Relaxed point defects in HfNb5C4 (C2/m)

Each is one defect in a periodic cell, named by the atoms that it adds and removes. Nearby atoms may have rearranged, and its site needn't be the most stable one. Unless it was free, the lattice is the bulk crystal's, which may come from another functional.

One interstitial N atom (C32Hf8NNb40), relaxed in r2SCAN with the lattice free:
81
Lattice="13.8117 0 0.0458 -12.2604 -6.3174 -6.1725 -12.2604 6.3174 -6.1725" pbc="T T T"
C -22.336 -0.002 -11.831
Nb -20.15 -0.002 -11.408
C -11.088 -1.579 -10.743
C -17.961 -0.002 -10.744
C -11.088 1.575 -10.743
Nb -8.952 -1.541 -10.289
Nb -15.812 -0.002 -10.332
Nb -8.952 1.537 -10.289
Nb -18.42 -1.575 -9.277
Nb -18.42 1.571 -9.277
Nb -11.386 -0.002 -9.234
N -9.322 -0.002 -8.744
Nb -7.158 -3.184 -8.177
Nb -14.061 -1.582 -8.194
Nb -7.195 -0.002 -8.17
Nb -14.061 1.577 -8.194
Nb -7.158 3.179 -8.177
C -5.004 -3.162 -7.751
C -11.933 -1.579 -7.785
C -4.983 -0.002 -7.751
C -11.933 1.575 -7.785
C -5.004 3.157 -7.751
Nb -9.723 -1.54 -7.168
Nb -9.723 1.535 -7.168
Nb -9.74 -4.721 -7.121
Nb -2.837 -3.161 -7.105
Nb -2.831 -0.002 -7.103
Nb -2.837 3.156 -7.105
Nb -9.74 4.717 -7.121
C -7.563 -4.742 -6.713
C -0.651 -3.16 -6.689
C -7.556 -1.589 -6.706
C -0.643 -0.002 -6.691
C -7.556 1.585 -6.706
C -0.651 3.156 -6.689
C -7.563 4.738 -6.713
Hf -5.362 -4.741 -6.162
Hf -12.254 -3.159 -6.193
Hf -5.361 -1.58 -6.172
Hf -12.265 -0.002 -6.176
Hf -5.361 1.576 -6.172
Hf -12.254 3.154 -6.193
Hf -5.362 4.737 -6.162
C -3.163 -4.739 -5.621
C -10.058 -3.162 -5.641
C -3.162 -1.582 -5.622
C -10.06 -0.002 -5.631
C -3.162 1.578 -5.622
C -10.058 3.158 -5.641
C -3.163 4.734 -5.621
Nb -0.979 -4.737 -5.2
Nb -7.896 -3.17 -5.231
Nb -0.98 -1.583 -5.207
Nb -7.876 -0.002 -5.202
Nb -0.98 1.578 -5.207
Nb -7.896 3.166 -5.231
Nb -0.979 4.733 -5.2
C -5.704 -3.164 -4.575
C 1.198 -1.579 -4.562
C -5.696 -0.002 -4.575
C 1.198 1.574 -4.562
C -5.704 3.159 -4.575
Nb -3.559 -3.16 -4.162
Nb 3.354 -1.605 -4.15
Nb -3.557 -0.002 -4.167
Nb 3.354 1.6 -4.15
Nb -3.559 3.155 -4.162
Nb 0.791 -3.125 -3.076
Nb -6.142 -1.585 -3.105
Nb 0.787 -0.002 -3.077
Nb -6.142 1.581 -3.105
Nb 0.791 3.121 -3.076
Nb -1.821 -1.586 -2.025
Nb 5.1 -0.002 -1.996
Nb -1.821 1.582 -2.025
C 0.333 -1.581 -1.612
C 7.248 -0.002 -1.579
C 0.333 1.576 -1.612
Nb 9.425 -0.002 -0.931
C 11.604 -0.002 -0.513
Hf -0.015 -0.002 -0.047
